Relaxed point defects in FeGa3 (P42/mnm)

Each is one defect in a periodic cell, named by the atoms that it adds and removes. Nearby atoms may have rearranged, and its site needn't be the most stable one. Unless it was free, the lattice is the bulk crystal's, which may come from another functional.

One interstitial S atom (Fe16Ga48S), relaxed in r2SCAN with the lattice free:
65
Lattice="-6.1569 -6.1778 -6.6045 -6.1568 -6.1778 6.6045 -6.1895 6.2104 6.6046" pbc="T T T"
Ga -7.096 -5.205 -5.035
Fe -8.275 -4.051 -3.313
Ga -10.348 -10.297 -2.104
Ga -8.327 -8.322 -1.768
Ga -10.201 -4.041 -1.754
Ga -8.302 -2.117 -1.757
Ga -2.097 -2.098 -1.717
Ga -7.111 -5.221 -1.567
Fe -7.11 -7.134 -0.003
Ga -9.218 -6.169 -0.003
Fe -11.337 -5.192 -0.003
Fe -5.187 -5.202 -0.003
Ga -6.178 -3.092 -0.003
Ga -12.308 -3.045 -0.003
Fe -7.143 -0.973 -0.003
Fe -0.925 -0.926 -0.003
Ga -9.267 -0.163 -0.003
Ga -13.274 -5.196 1.523
Ga -5.213 -0.928 1.519
Ga -11.341 -7.139 1.567
Ga -7.111 -5.221 1.562
Ga -11.383 -0.918 1.574
Ga -7.167 1.009 1.559
Ga -10.201 -4.041 1.749
Ga -2.097 -2.098 1.711
Ga -8.327 -8.322 1.762
Ga -8.301 -2.117 1.751
Ga -10.348 -10.297 2.098
Fe -14.444 -4.028 3.195
Ga -6.193 -3 3.221
Fe -4.059 -2.082 3.219
Ga -15.371 -6.156 3.259
Ga -9.253 -6.162 3.316
Fe -8.275 -4.051 3.307
Ga -12.347 -3.067 3.3
Fe -10.227 -2.091 3.305
Ga -9.214 0.022 3.34
Ga -3.096 0.016 3.283
Ga -6.191 3.111 3.299
Ga -12.35 -9.178 3.378
Fe -10.215 -8.26 3.38
Fe -8.287 2.15 3.404
Ga -10.225 -4.023 4.855
Ga -8.293 -2.114 4.857
Ga -13.324 -5.168 5.039
Ga -7.096 -5.205 5.029
Ga -5.185 -0.962 5.032
Ga -11.39 -0.923 5.045
Ga -10.186 2.191 4.958
Ga -11.37 -7.106 5.08
Ga -7.118 0.982 5.076
Ga -9.226 -6.128 6.602
Fe -11.377 -5.168 6.602
Fe -17.467 -5.111 6.602
S -15.576 -3.787 6.602
Ga -6.267 -3.079 6.602
Ga -12.335 -3.039 6.602
Fe -7.126 -0.963 6.602
Ga -9.261 0.003 6.602
Ga -11.39 -0.923 8.159
Ga -10.186 2.191 8.246
Ga -10.225 -4.023 8.348
Ga -8.293 -2.114 8.346
Fe -10.227 -2.091 9.898
Ga -11.383 -0.918 11.629
